Relaxed structures from a DFT study of one added water molecule (whole or as two hydroxyls) in amorphous In-Ga-Zn oxide (In:Ga:Zn = 2:1:1)

They can include metastable forms and reference structures, such as a clean host or a free molecule. Learned potentials proposed many of the starting structures, and made any amorphous part.

A periodic cell (Ga18H2In36O100Zn18), relaxed in r2SCAN:
174
Lattice="13.0015 0 0 0 13.0015 0 0 0 13.0015" pbc="T T T"
O 0.574 0.435 0.031
O 3.202 1.606 0.037
O 9.214 1.691 0.091
Zn 7.239 2.831 0.124
O 12.04 6.317 0.211
In 2.694 3.578 0.274
O 0.656 4.072 0.37
O 7.848 6.244 0.352
Ga 2.283 12.64 0.353
O 6.592 0.973 0.54
O 11.28 11.378 0.507
In 9.554 12.616 0.526
In 1.145 6.357 0.559
O 9.614 8.732 0.621
O 4.32 10.655 0.636
Ga 7.857 8.065 0.684
In 3.877 8.612 0.707
O 5.608 3.925 0.806
Ga 9.222 5.169 0.981
O 5.39 7.279 1.046
Zn 4.768 1.368 1.137
O 3.034 5.517 1.06
O 1.899 8.241 1.139
O 1.178 11.252 1.326
O 11.164 3.577 1.522
O 8.34 3.672 1.693
O 12.175 8.652 1.718
Ga 9.807 2.339 1.796
In 12.598 12.646 1.795
Ga 0.847 9.511 1.881
O 3.309 12.98 1.912
O 10.725 0.646 2.058
In 10.531 9.946 2.062
O 8.925 11.396 2.203
O 2.403 3.214 2.394
In 0.087 3.553 2.432
O 9.973 6.142 2.376
Zn 11.797 6.773 2.408
O 7.383 8.627 2.377
Zn 7.018 0.709 2.525
O 0.511 5.765 2.642
In 4.338 11.274 2.644
O 0.405 1.392 2.825
In 6.341 3.995 2.847
Ga 3.053 4.914 2.816
Zn 7.238 10.474 2.844
Zn 2.4 1.342 2.948
O 5.537 2.013 2.874
O 4.19 9.056 2.994
O 6.217 12.059 3.062
In 5.725 7.519 3.173
O 4.753 5.438 3.34
O 8.647 1.492 3.37
H 9.191 8.235 3.398
O 11.643 11.291 3.38
O 7.426 5.641 3.641
O 1.039 9.495 3.732
In 9.873 12.573 3.819
Ga 9.234 5.443 3.903
O 9.809 8.838 3.854
O 9.986 3.843 4.396
O 2.448 4.888 4.581
In 0.908 6.407 4.649
O 3.592 11.316 4.594
O 3.238 1.024 4.703
O 12.921 3.519 4.707
O 11.844 6.579 4.717
Ga 12.932 10.653 4.666
O 0.703 12.358 4.747
Zn 5.164 1.695 4.762
In 2.953 9.364 4.793
O 6.583 9.894 4.797
In 12.791 1.284 4.867
Ga 9.392 2.205 4.993
Zn 8.521 9.845 5.03
O 10.8 1.005 5.097
O 5.97 3.55 5.076
O 8.661 11.747 5.24
H 2.732 1.584 5.344
O 5.737 7.204 5.293
O 2.509 7.453 5.291
Zn 11.482 4.652 5.412
In 4.468 5.038 5.437
Zn 6.652 11.801 5.524
Zn 7.322 6.23 5.606
O 9.293 6.303 5.585
Ga 2.403 12.33 5.568
In 10.703 7.986 5.856
O 5.845 0.453 6.034
O 11.979 9.723 5.968
O 1.341 1.564 6.191
In 1.418 3.705 6.349
O 1.608 10.566 6.368
O 3.522 3.368 6.541
O 8.623 2.278 6.616
In 5.992 8.893 6.644
O 8.937 8.876 6.643
Zn 7.004 3.345 6.693
O 0.979 5.806 6.78
O 3.904 9.09 6.79
O 11.25 4.624 7.334
O 7.377 5.22 7.287
In 2.867 7.113 7.315
O 4.455 5.758 7.384
O 6.765 10.72 7.4
O 3.055 12.621 7.391
In 12.932 10.48 7.755
In 4.996 0.725 7.886
In 9.364 5.599 7.862
O 10.791 7.184 7.933
In 8.965 10.436 7.962
In 3.05 10.55 8.038
O 12.696 12.605 8.014
In 1.371 0.956 8.208
O 0.389 2.914 8.197
O 6.478 2.328 8.266
Ga 3.814 3.792 8.302
O 9.5 12.356 8.266
In 8.315 1.081 8.383
In 12.683 5.964 8.404
O 6.027 8.064 8.62
O 3.46 1.889 8.828
O 11.064 10.142 8.753
O 2.354 4.808 8.861
In 6.094 6.032 8.872
In 11.421 3.237 8.972
Ga 11.144 12.761 9.01
O 6.495 12.815 9.1
O 10.428 1.479 9.176
O 12.992 7.864 9.174
Ga 6.315 10.963 9.249
O 2.954 7.638 9.286
Ga 11.223 8.406 9.337
O 1.398 10.298 9.258
O 9.546 4.159 9.434
O 5.169 4.24 9.482
O 4.535 10.469 9.478
O 7.908 10.008 9.749
O 8.061 6.333 9.78
Zn 1.202 3.589 9.962
Zn 4.657 8.447 10.031
Ga 6.384 2.921 10.104
O 12.52 4.712 10.148
O 1.24 1.425 10.331
O 8.001 1.755 10.432
Zn 8.173 8.144 10.44
In 3.144 5.776 10.556
In 1.473 8.629 10.595
O 10.18 7.99 10.755
O 11.781 12.595 10.789
Ga 8.69 4.947 10.853
In 3.319 1.478 10.951
O 5.059 6.528 10.975
O 5.363 1.716 11.058
Zn 9.778 1.881 11.198
O 2.783 3.731 11.224
O 11.666 2.414 11.426
O 5.979 11.345 11.355
In 6.814 0.26 11.476
Ga 12.842 0.988 11.456
O 7.138 4.097 11.466
O 1.651 6.747 11.586
O 3.514 9.146 11.592
O 12.77 9.308 11.713
Ga 4.223 10.894 11.719
O 3.047 12.329 11.679
Zn 7.74 10.437 11.77
Zn 12.144 11.043 11.792
O 8.568 12.105 11.848
O 7.216 8.678 12.088
In 11.888 4.333 12.325
O 9.847 4.796 12.268
In 11.275 8.101 12.539
In 5.867 5.697 12.738

A periodic cell (Ga18H2In36O100Zn18), relaxed in HSE06:
174
Lattice="13.0015 0 0 0 13.0015 0 0 0 13.0015" pbc="T T T"
O 0.573 0.449 0.029
O 3.211 1.628 0.033
O 9.244 1.65 0.082
Zn 7.212 2.86 0.118
O 12.056 6.327 0.195
In 2.657 3.575 0.273
Ga 2.271 12.636 0.349
O 0.638 4.078 0.37
O 7.832 6.247 0.38
O 6.585 1.008 0.516
O 11.278 11.373 0.504
In 9.558 12.591 0.527
In 1.147 6.36 0.564
O 9.646 8.711 0.641
O 4.264 10.653 0.635
Ga 7.895 8.064 0.712
In 3.852 8.622 0.691
O 5.629 3.975 0.82
Ga 9.204 5.162 0.984
Zn 4.764 1.359 1.143
O 3.013 5.499 1.063
O 5.334 7.285 1.059
O 1.893 8.241 1.146
O 1.154 11.259 1.294
O 11.176 3.554 1.523
O 8.348 3.65 1.668
O 12.179 8.658 1.722
Ga 9.815 2.323 1.771
In 12.593 12.654 1.78
Ga 0.844 9.522 1.873
O 3.295 12.984 1.898
O 10.73 0.631 2.048
In 10.543 9.946 2.07
O 8.944 11.385 2.207
O 2.393 3.218 2.394
In 0.086 3.557 2.433
O 9.979 6.11 2.377
Zn 11.792 6.773 2.393
O 7.376 8.613 2.388
Zn 7.024 0.715 2.504
O 0.494 5.761 2.647
In 4.324 11.279 2.637
O 0.394 1.396 2.823
In 6.344 3.992 2.849
Ga 3.069 4.908 2.811
Zn 2.386 1.342 2.945
O 5.547 2.018 2.874
Zn 7.246 10.475 2.872
O 6.201 12.053 2.944
O 4.183 9.068 3.007
In 5.7 7.535 3.162
O 8.665 1.491 3.352
O 4.766 5.43 3.353
H 9.15 8.293 3.421
O 11.651 11.301 3.369
O 7.448 5.584 3.659
O 1.049 9.55 3.71
In 9.893 12.584 3.798
Ga 9.254 5.439 3.92
O 9.802 8.865 3.86
O 9.987 3.841 4.432
O 2.466 4.924 4.57
O 3.566 11.324 4.572
O 3.214 1.033 4.707
O 12.941 3.526 4.709
In 0.893 6.368 4.66
O 11.843 6.576 4.739
Ga 12.931 10.671 4.657
Zn 5.15 1.68 4.758
In 2.934 9.377 4.783
O 6.626 9.947 4.81
O 0.693 12.374 4.768
In 12.799 1.294 4.86
Ga 9.399 2.19 4.985
O 10.818 1.011 5.072
O 5.955 3.53 5.091
Zn 8.566 9.901 5.083
O 8.679 11.806 5.225
H 2.708 1.584 5.349
O 5.776 7.251 5.263
O 2.382 7.521 5.347
Zn 11.489 4.643 5.427
In 4.459 4.99 5.436
Zn 7.319 6.217 5.592
O 9.297 6.322 5.588
Zn 6.703 11.82 5.599
Ga 2.396 12.328 5.573
In 10.717 7.99 5.861
O 5.806 0.437 6.044
O 11.999 9.725 5.96
O 1.325 1.571 6.203
In 1.405 3.694 6.374
O 1.612 10.589 6.369
O 8.608 2.226 6.598
O 3.495 3.373 6.553
In 5.986 8.911 6.619
Zn 7.019 3.334 6.697
O 9.001 8.913 6.665
O 0.97 5.758 6.787
O 3.907 9.107 6.764
O 11.248 4.612 7.348
O 7.397 5.216 7.281
O 4.462 5.775 7.338
In 2.889 7.124 7.301
O 6.806 10.695 7.409
O 3.045 12.625 7.4
In 12.931 10.495 7.738
In 4.995 0.724 7.899
In 9.374 5.599 7.856
O 10.8 7.17 7.934
In 8.99 10.411 8.035
In 3.046 10.552 8.022
O 12.705 12.603 8.035
In 1.371 0.957 8.21
O 0.387 2.904 8.213
O 6.49 2.307 8.264
Ga 3.812 3.774 8.312
O 9.505 12.338 8.308
In 8.319 1.063 8.383
In 12.681 5.944 8.399
O 6 8.045 8.578
O 3.469 1.884 8.832
In 6.102 6.032 8.847
O 11.089 10.113 8.756
O 2.377 4.803 8.874
In 11.424 3.242 8.987
Ga 11.152 12.777 9.017
O 6.492 12.8 9.08
O 10.432 1.487 9.161
O 12.988 7.809 9.208
O 1.397 10.25 9.22
Ga 6.31 10.957 9.238
O 2.946 7.62 9.271
Ga 11.24 8.382 9.34
O 5.199 4.239 9.438
O 9.559 4.178 9.433
O 4.537 10.46 9.442
O 8.051 6.331 9.786
O 7.883 9.987 9.77
Zn 1.207 3.591 9.963
Zn 4.642 8.445 10
Ga 6.391 2.911 10.091
O 12.524 4.709 10.147
O 1.252 1.417 10.33
O 8.004 1.731 10.419
Zn 8.194 8.127 10.487
In 3.144 5.777 10.558
In 1.469 8.611 10.581
Ga 8.688 4.943 10.847
O 10.196 7.999 10.763
O 11.789 12.607 10.791
In 3.322 1.489 10.958
O 5.363 1.703 11.024
O 5.054 6.506 10.977
Zn 9.782 1.86 11.196
O 2.784 3.737 11.232
O 5.945 11.362 11.347
O 11.673 2.425 11.416
O 7.147 4.081 11.448
In 6.811 0.263 11.479
Ga 12.848 1 11.452
O 1.686 6.761 11.606
O 3.511 9.155 11.575
O 12.776 9.307 11.702
Ga 4.2 10.901 11.724
O 3.04 12.342 11.68
Zn 7.682 10.436 11.777
Zn 12.153 11.047 11.797
O 8.529 12.092 11.884
O 7.234 8.665 12.126
In 11.875 4.336 12.331
O 9.843 4.82 12.271
In 11.293 8.106 12.537
In 5.859 5.732 12.752

A periodic cell (Ga18H2In36O100Zn18), relaxed in r2SCAN:
174
Lattice="13.0015 0 0 0 13.0015 0 0 0 13.0015" pbc="T T T"
O 3.149 1.701 0.025
O 0.469 0.419 0.059
Zn 7.233 2.824 0.145
O 12.059 6.314 0.07
In 2.757 3.69 0.191
O 0.727 4.166 0.285
O 7.831 6.275 0.437
Ga 2.144 12.615 0.412
In 9.572 12.627 0.368
O 6.567 0.948 0.542
In 1.095 6.405 0.573
O 9.553 8.712 0.642
O 11.258 11.375 0.561
Ga 7.776 8.121 0.701
O 5.657 3.972 0.815
In 3.831 8.587 0.764
O 4.426 10.596 0.787
Ga 9.224 5.182 0.94
O 3.128 5.612 0.948
O 5.455 7.36 1.028
Zn 4.694 1.358 1.095
O 1.855 8.284 1.179
O 11.351 3.557 1.338
O 1.108 11.251 1.404
Ga 9.972 2.401 1.48
O 8.457 3.585 1.659
O 12.111 8.644 1.694
Ga 0.76 9.507 1.945
In 12.49 12.668 1.862
O 3.254 12.997 1.864
O 10.549 0.708 2.011
O 8.852 11.436 1.968
In 10.428 9.925 2.102
O 2.416 3.279 2.308
In 0.181 3.548 2.376
O 10.018 5.952 2.399
O 7.297 8.783 2.408
Zn 6.824 0.656 2.528
O 0.971 5.675 2.684
Zn 7.23 10.657 2.691
O 0.37 1.374 2.843
O 5.44 2.05 2.804
Ga 2.872 5.051 2.795
In 4.131 11.285 2.758
Zn 2.41 1.441 2.949
In 6.19 4.025 2.87
Zn 11.332 7.271 2.892
In 5.652 7.543 3.145
O 4.119 9.048 3.124
O 6.029 11.996 3.256
O 4.628 5.576 3.423
O 11.535 11.326 3.391
O 8.245 1.085 3.718
O 7.334 5.61 3.677
In 9.638 12.426 3.746
O 10.054 8.638 3.805
O 0.864 9.46 3.796
Ga 9.153 5.327 3.882
O 9.897 3.703 4.346
O 3.255 1.096 4.582
Zn 8.298 9.074 4.619
O 8.242 11.06 4.649
Zn 5.055 1.664 4.711
O 12.887 3.47 4.682
O 2.449 4.68 4.682
In 0.929 6.285 4.72
O 11.884 6.54 4.704
Ga 12.799 10.662 4.743
O 3.357 11.328 4.677
O 10.632 0.833 4.893
In 12.665 1.253 4.881
Ga 9.231 2.08 4.904
In 2.756 9.356 4.905
O 0.609 12.317 4.89
O 5.934 3.496 5.049
O 6.573 7.991 5.053
O 2.549 7.349 5.286
Zn 11.404 4.546 5.379
Zn 6.689 11.908 5.432
In 4.387 4.87 5.49
Ga 2.395 12.745 5.488
O 9.352 6.184 5.556
Zn 7.341 6.294 5.615
In 10.673 8.002 5.82
O 5.878 0.494 6.011
O 11.785 9.822 6.057
O 1.28 1.398 6.243
In 1.477 3.523 6.296
O 8.82 8.772 6.543
O 1.466 10.199 6.509
O 8.687 2.248 6.64
Zn 7.01 3.285 6.654
O 3.585 3.369 6.749
H 10.704 1.51 6.779
O 0.976 5.72 6.816
O 3.905 9.046 6.763
In 5.915 8.748 6.904
O 11.627 1.713 7.009
O 4.82 6.239 7.005
O 7.385 5.189 7.212
O 6.699 10.686 7.154
O 11.26 4.608 7.314
H 11.976 0.814 7.359
In 2.856 6.998 7.35
O 3.019 12.589 7.367
In 8.923 10.39 7.745
In 4.951 0.703 7.824
In 9.377 5.521 7.835
In 12.886 10.396 7.843
O 10.719 7.216 7.932
In 2.981 10.51 7.991
O 9.451 12.333 8.02
O 12.564 12.585 8.082
O 6.427 2.31 8.233
In 1.379 0.86 8.277
O 0.622 2.935 8.313
In 12.589 6.057 8.323
In 8.26 1.049 8.384
Ga 3.751 3.62 8.538
O 2.596 5.058 8.784
In 6.123 5.982 8.825
O 6.169 8.036 8.841
O 10.963 10.242 8.83
O 3.456 1.786 8.908
In 11.497 3.112 8.887
O 6.472 12.788 9.009
O 12.928 8.015 9.068
Ga 6.297 10.964 9.109
Ga 10.986 12.53 9.12
O 10.359 1.336 9.269
O 2.972 7.754 9.274
O 4.579 10.393 9.301
O 9.591 4.041 9.408
Ga 11.132 8.458 9.358
O 1.39 10.435 9.363
O 5.207 4.245 9.458
O 7.881 10.046 9.589
O 8.102 6.243 9.716
Zn 1.232 3.856 9.91
O 12.501 4.794 10.033
Ga 6.371 2.891 10.102
Zn 4.671 8.508 10.108
Zn 8.064 8.113 10.323
O 1.264 1.123 10.357
O 7.92 1.744 10.393
In 3.159 5.917 10.61
In 1.436 8.701 10.572
Ga 8.714 4.862 10.804
O 10.084 8.033 10.753
O 11.664 12.54 10.887
In 3.27 1.356 11
O 5.096 6.54 10.987
O 5.317 1.707 11.064
Zn 9.788 1.903 11.061
O 2.771 3.777 11.087
O 11.76 2.464 11.275
O 5.931 11.347 11.326
Ga 12.803 0.943 11.431
In 6.777 0.251 11.465
O 7.143 4.081 11.467
O 1.628 6.845 11.58
Zn 7.728 10.424 11.638
O 3.552 9.188 11.654
O 12.708 9.275 11.704
O 8.549 12.098 11.713
O 3.051 12.287 11.826
Ga 4.262 10.903 11.933
Zn 12.151 11.013 11.881
O 7.213 8.677 12.033
In 11.938 4.374 12.232
O 9.85 4.796 12.238
In 11.204 8.071 12.55
In 5.889 5.726 12.739
O 9.245 1.701 12.894

A periodic cell (Ga18H2In36O100Zn18), relaxed in HSE06:
174
Lattice="13.0015 0 0 0 13.0015 0 0 0 13.0015" pbc="T T T"
O 3.171 1.723 0.015
O 12.087 6.321 0.048
O 0.473 0.419 0.053
Zn 7.221 2.854 0.161
In 2.723 3.684 0.188
O 0.717 4.175 0.283
Ga 2.136 12.598 0.414
In 9.584 12.608 0.364
O 6.567 0.981 0.542
O 7.817 6.283 0.466
In 1.106 6.4 0.579
O 11.267 11.376 0.551
Ga 7.826 8.127 0.721
In 3.81 8.597 0.731
O 9.6 8.685 0.66
O 5.69 4.017 0.846
O 4.363 10.599 0.793
Ga 9.21 5.179 0.944
O 3.117 5.58 0.954
Zn 4.691 1.364 1.108
O 5.392 7.362 1.054
O 1.861 8.274 1.193
O 11.374 3.543 1.33
Ga 9.998 2.388 1.441
O 1.09 11.25 1.384
O 8.495 3.562 1.629
O 12.126 8.643 1.703
In 12.486 12.674 1.849
Ga 0.769 9.508 1.944
O 3.245 12.998 1.858
O 10.553 0.699 2.003
O 8.883 11.419 1.962
In 10.456 9.924 2.102
O 2.399 3.275 2.309
In 0.184 3.548 2.375
O 10.02 5.927 2.403
O 7.282 8.785 2.396
Zn 6.822 0.673 2.536
O 0.972 5.669 2.691
Zn 7.253 10.668 2.691
O 0.352 1.373 2.835
O 5.437 2.063 2.814
Ga 2.868 5.043 2.795
In 4.128 11.29 2.763
In 6.152 4.042 2.899
Zn 11.316 7.269 2.896
Zn 2.389 1.431 2.95
In 5.626 7.585 3.148
O 4.113 9.069 3.162
O 6.022 11.998 3.217
O 4.621 5.595 3.441
O 11.54 11.333 3.377
O 8.258 1.067 3.719
O 7.352 5.56 3.693
In 9.649 12.425 3.729
O 10.065 8.646 3.803
O 0.885 9.501 3.785
Ga 9.166 5.302 3.889
O 9.898 3.688 4.378
O 3.219 1.105 4.595
Zn 8.319 9.09 4.645
O 8.232 11.072 4.617
Zn 5.026 1.66 4.718
O 12.894 3.468 4.674
O 2.454 4.691 4.681
In 0.925 6.258 4.727
O 11.894 6.542 4.71
Ga 12.808 10.68 4.729
O 3.351 11.339 4.669
O 10.642 0.816 4.889
In 12.664 1.258 4.869
Ga 9.241 2.056 4.904
In 2.743 9.374 4.917
O 0.603 12.338 4.882
O 5.907 3.496 5.069
O 6.578 7.99 5.056
O 2.459 7.393 5.349
Zn 11.411 4.537 5.389
Zn 6.689 11.906 5.437
In 4.374 4.863 5.498
O 9.364 6.186 5.549
Ga 2.384 12.737 5.494
Zn 7.359 6.29 5.6
In 10.696 8.004 5.813
O 5.84 0.474 6.01
O 11.822 9.812 6.038
O 1.249 1.41 6.252
In 1.47 3.516 6.297
O 8.879 8.797 6.541
O 1.473 10.279 6.501
O 8.668 2.199 6.633
Zn 7.015 3.283 6.66
H 10.681 1.551 6.798
O 3.558 3.384 6.76
O 0.967 5.665 6.815
O 3.887 9.062 6.761
In 5.88 8.74 6.887
O 11.609 1.739 6.999
O 4.801 6.232 6.993
O 6.72 10.648 7.134
O 7.401 5.195 7.215
H 11.959 0.855 7.338
O 11.25 4.597 7.322
In 2.85 6.982 7.363
O 3.008 12.608 7.377
In 4.946 0.708 7.829
In 9.383 5.524 7.837
In 8.953 10.364 7.792
In 12.883 10.438 7.817
O 10.734 7.194 7.921
In 2.974 10.527 7.988
O 9.446 12.311 8.081
O 12.563 12.598 8.083
O 6.426 2.298 8.232
In 1.377 0.878 8.276
O 0.612 2.932 8.326
In 12.59 6.023 8.313
In 8.244 1.027 8.383
Ga 3.754 3.627 8.543
O 2.604 5.064 8.8
In 6.133 5.981 8.817
O 6.131 8.018 8.805
O 10.985 10.19 8.801
O 3.463 1.796 8.913
In 11.5 3.126 8.902
O 6.467 12.77 8.967
O 12.94 7.939 9.09
Ga 6.3 10.954 9.052
Ga 10.998 12.578 9.119
O 10.361 1.362 9.25
O 2.966 7.739 9.272
Ga 11.163 8.424 9.345
O 1.377 10.39 9.334
O 4.585 10.4 9.271
O 9.599 4.063 9.414
O 5.229 4.245 9.433
O 7.857 10.024 9.588
O 8.095 6.247 9.726
Zn 1.234 3.861 9.912
O 12.501 4.792 10.035
Ga 6.374 2.88 10.097
Zn 4.656 8.516 10.081
O 1.277 1.112 10.353
O 7.915 1.717 10.379
Zn 8.111 8.1 10.373
In 3.168 5.916 10.619
In 1.422 8.674 10.551
Ga 8.71 4.863 10.807
O 10.119 8.029 10.751
O 11.675 12.552 10.875
In 3.274 1.358 11.001
O 5.319 1.687 11.041
Zn 9.788 1.899 11.045
O 5.094 6.521 11.011
O 2.77 3.789 11.093
O 11.773 2.473 11.271
O 5.905 11.379 11.342
Ga 12.814 0.953 11.428
In 6.78 0.26 11.49
O 7.154 4.059 11.458
O 1.675 6.865 11.607
O 3.565 9.203 11.639
Zn 7.669 10.433 11.622
O 12.714 9.278 11.689
O 8.521 12.091 11.744
O 3.04 12.298 11.829
Ga 4.247 10.918 11.938
Zn 12.163 11.021 11.874
O 7.247 8.672 12.063
In 11.932 4.378 12.238
O 9.85 4.825 12.241
In 11.232 8.071 12.542
In 5.876 5.761 12.773
O 9.291 1.661 12.873
